Relaxed crystal structures

MgHgS2 (I-42d), relaxed in r2SCAN:
{"group": "I-42d", "cell": {"a": 5.772, "c": 11.638}, "sites": [["Hg", "4a", 0, 0, 0], ["Mg", "4b", 0, 0, 0.5], ["S", "8d", 0.2684, 0.25, 0.125]]}

CuMg16Hg16S32 (P2), no spin, relaxed in r2SCAN:
{"group": "P2", "cell": {"a": 11.577, "b": 11.773, "c": 11.561, "beta": 90.21}, "sites": [["Cu", "1a", 0, 0.1311, 0], ["Hg", "1a", 0, -0.091, 0], ["Hg", "1b", 0, -0.0016, 0.5], ["Hg", "1c", 0.5, 0.0013, 0], ["Hg", "1d", 0.5, 0.0003, 0.5], ["Mg", "2e", 0.2477, -0.0021, 0.249], ["Mg", "2e", 0.2519, 0.0047, 0.749], ["Hg", "2e", -0.0044, 0.2558, 0.2557], ["Hg", "2e", 0.4987, 0.2491, 0.2519], ["Mg", "2e", 0.2547, 0.2541, -0.0001], ["Mg", "2e", 0.251, 0.2482, 0.4987], ["Mg", "1a", 0, 0.5006, 0], ["Mg", "1b", 0, 0.4969, 0.5], ["Mg", "1c", 0.5, 0.4978, 0], ["Mg", "1d", 0.5, 0.4999, 0.5], ["Hg", "2e", 0.2516, 0.5, 0.2523], ["Hg", "2e", 0.2512, 0.4972, 0.7466], ["Mg", "2e", -0.0013, 0.7428, 0.2584], ["Mg", "2e", 0.5002, 0.7521, 0.2519], ["Hg", "2e", 0.2651, 0.7339, 0.0087], ["Hg", "2e", 0.2519, 0.7513, 0.499], ["S", "2e", 0.1361, 0.1324, 0.126], ["S", "2e", 0.6338, 0.1269, 0.1245], ["S", "2e", 0.1341, 0.1254, 0.6241], ["S", "2e", 0.6362, 0.1227, 0.6269], ["S", "2e", 0.3752, 0.8759, 0.1344], ["S", "2e", 0.8613, 0.8594, 0.1445], ["S", "2e", 0.3739, 0.8771, 0.6347], ["S", "2e", 0.8766, 0.8743, 0.6355], ["S", "2e", 0.1144, 0.6252, 0.1267], ["S", "2e", 0.6113, 0.6215, 0.129], ["S", "2e", 0.1186, 0.6213, 0.6202], ["S", "2e", 0.6144, 0.6262, 0.6247], ["S", "2e", 0.3763, 0.3767, 0.1175], ["S", "2e", 0.8739, 0.3767, 0.1146], ["S", "2e", 0.3761, 0.373, 0.6136], ["S", "2e", 0.8735, 0.3749, 0.6149]]}

MgHgS2 (R-3m), relaxed in r2SCAN:
{"group": "R-3m", "cell": {"a": 3.943, "c": 21.51}, "sites": [["Hg", "3a", 0, 0, 0], ["Mg", "3b", 0, 0, 0.5], ["S", "6c", 0, 0, 0.1076]]}

MgS (P4), relaxed in r2SCAN:
{"group": "P4", "cell": {"a": 11.652, "c": 10.397}, "sites": [["Mg", "1a", 0, 0, 0.5383], ["S", "1a", 0, 0, 0.7681], ["Mg", "1b", 0.5, 0.5, 0.011], ["Mg", "1b", 0.5, 0.5, 0.512], ["S", "1b", 0.5, 0.5, 0.2624], ["S", "1b", 0.5, 0.5, 0.7607], ["S", "2c", 0, 0.5, 0.0129], ["S", "2c", 0, 0.5, 0.5102], ["Mg", "2c", 0, 0.5, 0.2601], ["Mg", "2c", 0, 0.5, 0.7631], ["S", "4d", 0.2066, 0.8962, 1.0172], ["S", "4d", 0.196, 0.9026, 0.5032], ["Mg", "4d", 0.2198, 0.8908, 0.2568], ["Mg", "4d", 0.1962, 0.9019, 0.7719], ["Mg", "4d", 0.2939, 0.0974, 0.0113], ["Mg", "4d", 0.2986, 0.0999, 0.5119], ["S", "4d", 0.2937, 0.0988, 0.2621], ["S", "4d", 0.2991, 0.0996, 0.7605], ["Mg", "4d", 0.4, 0.8005, 0.0093], ["Mg", "4d", 0.4011, 0.8002, 0.5139], ["S", "4d", 0.4086, 0.7977, 0.2647], ["S", "4d", 0.3992, 0.8011, 0.7592], ["S", "4d", 0.4011, 0.2995, 0.0117], ["S", "4d", 0.3979, 0.3002, 0.5115], ["Mg", "4d", 0.3974, 0.3026, 0.2608], ["Mg", "4d", 0.3995, 0.2997, 0.7623]]}

Mg38HgS39 (P4), relaxed in r2SCAN:
{"group": "P4", "cell": {"a": 11.683, "c": 10.39}, "sites": [["Hg", "1a", 0, 0, 0.5314], ["S", "1a", 0, 0, 0.7756], ["Mg", "1b", 0.5, 0.5, 0.011], ["Mg", "1b", 0.5, 0.5, 0.512], ["S", "1b", 0.5, 0.5, 0.2622], ["S", "1b", 0.5, 0.5, 0.7609], ["S", "2c", 0, 0.5, 0.0128], ["S", "2c", 0, 0.5, 0.5102], ["Mg", "2c", 0, 0.5, 0.26], ["Mg", "2c", 0, 0.5, 0.7631], ["S", "4d", 0.2074, 0.8959, 0.0171], ["S", "4d", 0.2038, 0.8986, 0.5039], ["Mg", "4d", 0.2206, 0.8905, 0.2572], ["Mg", "4d", 0.1974, 0.9015, 0.7714], ["Mg", "4d", 0.2935, 0.0973, 0.0114], ["Mg", "4d", 0.2994, 0.1, 0.5119], ["S", "4d", 0.2932, 0.0987, 0.2624], ["S", "4d", 0.2986, 0.0996, 0.7603], ["Mg", "4d", 0.4007, 0.8005, 0.0093], ["Mg", "4d", 0.4047, 0.7988, 0.5138], ["S", "4d", 0.4097, 0.7975, 0.2638], ["S", "4d", 0.4004, 0.8008, 0.7597], ["S", "4d", 0.4005, 0.2997, 0.0116], ["S", "4d", 0.3979, 0.3009, 0.5115], ["Mg", "4d", 0.397, 0.303, 0.2603], ["Mg", "4d", 0.399, 0.3001, 0.7627]]}

MgS (P4/m), relaxed in r2SCAN:
{"group": "P4/m", "cell": {"a": 8.204, "c": 21.146}, "sites": [["S", "2g", 0, 0, 0.1326], ["Mg", "2g", 0, 0, 0.2488], ["S", "2g", 0, 0, 0.379], ["Mg", "1b", 0, 0, 0.5], ["S", "1c", 0.5, 0.5, 0], ["Mg", "2h", 0.5, 0.5, 0.1201], ["S", "2h", 0.5, 0.5, 0.2479], ["Mg", "2h", 0.5, 0.5, 0.3619], ["S", "4j", 0.3112, 0.8929, 0], ["Mg", "8l", 0.2926, 0.9019, 0.1181], ["S", "8l", 0.3022, 0.8988, 0.255], ["Mg", "8l", 0.2997, 0.8986, 0.3735], ["S", "4k", 0.3005, 0.8856, 0.5], ["Mg", "4j", 0.3949, 0.1952, 0], ["S", "8l", 0.4, 0.1991, 0.1271], ["Mg", "8l", 0.3986, 0.197, 0.2458], ["S", "8l", 0.4037, 0.2065, 0.3814], ["Mg", "4k", 0.3927, 0.1706, 0.5]]}

MgS (P4mm), relaxed in r2SCAN:
{"group": "P4mm", "cell": {"a": 7.328, "c": 26.56}, "sites": [["S", "1a", 0, 0, 0.109], ["Mg", "1a", 0, 0, 0.2002], ["S", "1a", 0, 0, 0.3062], ["Mg", "1a", 0, 0, 0.4032], ["S", "1a", 0, 0, 0.4972], ["Mg", "1a", 0, 0, 0.6044], ["S", "1a", 0, 0, 0.6988], ["Mg", "1a", 0, 0, 0.8016], ["S", "1a", 0, 0, 0.8941], ["Mg", "1b", 0.5, 0.5, -0.0048], ["S", "1b", 0.5, 0.5, 0.1008], ["Mg", "1b", 0.5, 0.5, 0.1906], ["Mg", "1b", 0.5, 0.5, 0.4134], ["S", "1b", 0.5, 0.5, 0.504], ["Mg", "1b", 0.5, 0.5, 0.6038], ["S", "1b", 0.5, 0.5, 0.6978], ["Mg", "1b", 0.5, 0.5, 0.802], ["S", "1b", 0.5, 0.5, 0.8965], ["Mg", "2c", 0.5, 0, -0.0047], ["S", "2c", 0.5, 0, 0.1041], ["Mg", "2c", 0.5, 0, 0.1991], ["S", "2c", 0.5, 0, 0.3051], ["Mg", "2c", 0.5, 0, 0.4021], ["S", "2c", 0.5, 0, 0.4988], ["Mg", "2c", 0.5, 0, 0.6027], ["S", "2c", 0.5, 0, 0.6979], ["Mg", "2c", 0.5, 0, 0.8013], ["S", "2c", 0.5, 0, 0.8975], ["S", "4d", 0.2558, 0.2558, -0.0018], ["Mg", "4d", 0.2451, 0.2451, 0.0897], ["S", "4d", 0.2564, 0.2564, 0.2104], ["Mg", "4d", 0.2339, 0.2339, 0.3024], ["S", "4d", 0.2566, 0.2566, 0.3988], ["Mg", "4d", 0.2489, 0.2489, 0.5037], ["S", "4d", 0.2487, 0.2487, 0.5987], ["Mg", "4d", 0.2501, 0.2501, 0.7027], ["S", "4d", 0.251, 0.251, 0.7975], ["Mg", "4d", 0.2451, 0.2451, 0.9023]]}

MgS (P4mm), no spin, relaxed in r2SCAN:
{"group": "P4mm", "cell": {"a": 7.375, "c": 26.008}, "sites": [["S", "1a", 0, 0, 0.108], ["Mg", "1a", 0, 0, 0.202], ["S", "1a", 0, 0, 0.2984], ["Mg", "1a", 0, 0, 0.4024], ["S", "1a", 0, 0, 0.5005], ["Mg", "1a", 0, 0, 0.6021], ["S", "1a", 0, 0, 0.7003], ["Mg", "1a", 0, 0, 0.8028], ["S", "1a", 0, 0, 0.8991], ["Mg", "1b", 0.5, 0.5, 0.992], ["Mg", "1b", 0.5, 0.5, 0.2109], ["S", "1b", 0.5, 0.5, 0.3043], ["Mg", "1b", 0.5, 0.5, 0.4032], ["S", "1b", 0.5, 0.5, 0.5003], ["Mg", "1b", 0.5, 0.5, 0.6019], ["S", "1b", 0.5, 0.5, 0.6999], ["Mg", "1b", 0.5, 0.5, 0.8005], ["S", "1b", 0.5, 0.5, 0.8976], ["Mg", "2c", 0.5, 0, 0.9997], ["S", "2c", 0.5, 0, 0.1023], ["Mg", "2c", 0.5, 0, 0.1997], ["S", "2c", 0.5, 0, 0.2994], ["Mg", "2c", 0.5, 0, 0.4013], ["S", "2c", 0.5, 0, 0.4999], ["Mg", "2c", 0.5, 0, 0.6018], ["S", "2c", 0.5, 0, 0.7002], ["Mg", "2c", 0.5, 0, 0.8016], ["S", "2c", 0.5, 0, 0.9014], ["S", "4d", 0.262, 0.262, 0.0042], ["Mg", "4d", 0.2287, 0.2287, 0.0961], ["S", "4d", 0.2575, 0.2575, 0.1981], ["Mg", "4d", 0.2498, 0.2498, 0.301], ["S", "4d", 0.249, 0.249, 0.3999], ["Mg", "4d", 0.2496, 0.2496, 0.5018], ["S", "4d", 0.2501, 0.2501, 0.6002], ["Mg", "4d", 0.2497, 0.2497, 0.7021], ["S", "4d", 0.2505, 0.2505, 0.8004], ["Mg", "4d", 0.2446, 0.2446, 0.903]]}

MgS (Cm), relaxed in r2SCAN:
{"group": "Cm", "cell": {"a": 10.383, "b": 10.401, "c": 26.306, "beta": 90.05}, "sites": [["S", "2a", 0.006, 0, 0.113], ["Mg", "2a", 0.9791, 0, 0.2041], ["S", "2a", 0.0022, 0, 0.3013], ["Mg", "2a", -0.0048, 0, 0.4048], ["S", "2a", -0.005, 0, 0.5014], ["Mg", "2a", -0.0039, 0, 0.6042], ["S", "2a", -0.0032, 0, 0.7006], ["Mg", "2a", -0.0036, 0, 0.8034], ["S", "2a", -0.0034, 0, 0.8974], ["Mg", "2a", 0.4967, 0, 0.9971], ["S", "2a", 0.4852, 0, 0.111], ["Mg", "2a", 0.5121, 0, 0.2028], ["S", "2a", 0.4893, 0, 0.3013], ["Mg", "2a", 0.4967, 0, 0.4047], ["S", "2a", 0.4972, 0, 0.5014], ["Mg", "2a", 0.4966, 0, 0.6041], ["S", "2a", 0.4964, 0, 0.7002], ["Mg", "2a", 0.4973, 0, 0.803], ["S", "2a", 0.4981, 0, 0.8991], ["S", "2a", 0.2532, 0, 0.9987], ["Mg", "2a", 0.2418, 0, 0.0884], ["Mg", "2a", 0.246, 0, 0.3145], ["S", "2a", 0.2459, 0, 0.4063], ["Mg", "2a", 0.2461, 0, 0.5057], ["S", "2a", 0.2463, 0, 0.6011], ["Mg", "2a", 0.2467, 0, 0.7039], ["S", "2a", 0.2478, 0, 0.8003], ["Mg", "2a", 0.2424, 0, 0.9021], ["S", "2a", 0.74, 0, 0.0032], ["Mg", "2a", 0.7529, 0, 0.0949], ["S", "2a", 0.7455, 0, 0.208], ["Mg", "2a", 0.7453, 0, 0.3045], ["S", "2a", 0.7459, 0, 0.3998], ["Mg", "2a", 0.7462, 0, 0.5054], ["S", "2a", 0.7464, 0, 0.6015], ["Mg", "2a", 0.7465, 0, 0.7038], ["S", "2a", 0.746, 0, 0.7999], ["Mg", "2a", 0.7519, 0, 0.9036], ["S", "4b", -0.0034, 0.2575, 0.0032], ["Mg", "4b", -0.0037, 0.2482, 0.0965], ["S", "4b", -0.0048, 0.2511, 0.2062], ["Mg", "4b", -0.0043, 0.2503, 0.303], ["S", "4b", -0.0041, 0.2499, 0.4013], ["Mg", "4b", -0.0039, 0.25, 0.5041], ["S", "4b", -0.0036, 0.2499, 0.6008], ["Mg", "4b", -0.0034, 0.2501, 0.7039], ["S", "4b", -0.0032, 0.2509, 0.8003], ["Mg", "4b", -0.0031, 0.2448, 0.9048], ["Mg", "4b", 0.2467, 0.2506, 0.9976], ["S", "4b", 0.246, 0.2489, 0.1079], ["Mg", "4b", 0.2454, 0.2677, 0.2014], ["S", "4b", 0.2456, 0.2429, 0.3004], ["Mg", "4b", 0.2459, 0.2507, 0.4045], ["S", "4b", 0.2461, 0.2511, 0.5013], ["Mg", "4b", 0.2464, 0.2502, 0.6041], ["S", "4b", 0.2466, 0.2498, 0.7006], ["Mg", "4b", 0.2468, 0.2505, 0.8026], ["S", "4b", 0.247, 0.2508, 0.9004]]}

MgS (P4/m), relaxed in r2SCANh:
{"group": "P4/m", "cell": {"a": 8.192, "c": 21.124}, "sites": [["S", "2g", 0, 0, 0.1326], ["Mg", "2g", 0, 0, 0.2489], ["S", "2g", 0, 0, 0.3791], ["Mg", "1b", 0, 0, 0.5], ["S", "1c", 0.5, 0.5, 0], ["Mg", "2h", 0.5, 0.5, 0.1201], ["S", "2h", 0.5, 0.5, 0.2479], ["Mg", "2h", 0.5, 0.5, 0.3618], ["S", "4j", 0.3112, 0.8929, 0], ["Mg", "8l", 0.2926, 0.9019, 0.1181], ["S", "8l", 0.3022, 0.8988, 0.255], ["Mg", "8l", 0.2997, 0.8987, 0.3735], ["S", "4k", 0.3004, 0.8854, 0.5], ["Mg", "4j", 0.3949, 0.1952, 0], ["S", "8l", 0.4, 0.1991, 0.1272], ["Mg", "8l", 0.3986, 0.197, 0.2458], ["S", "8l", 0.4037, 0.2065, 0.3815], ["Mg", "4k", 0.3928, 0.1703, 0.5]]}
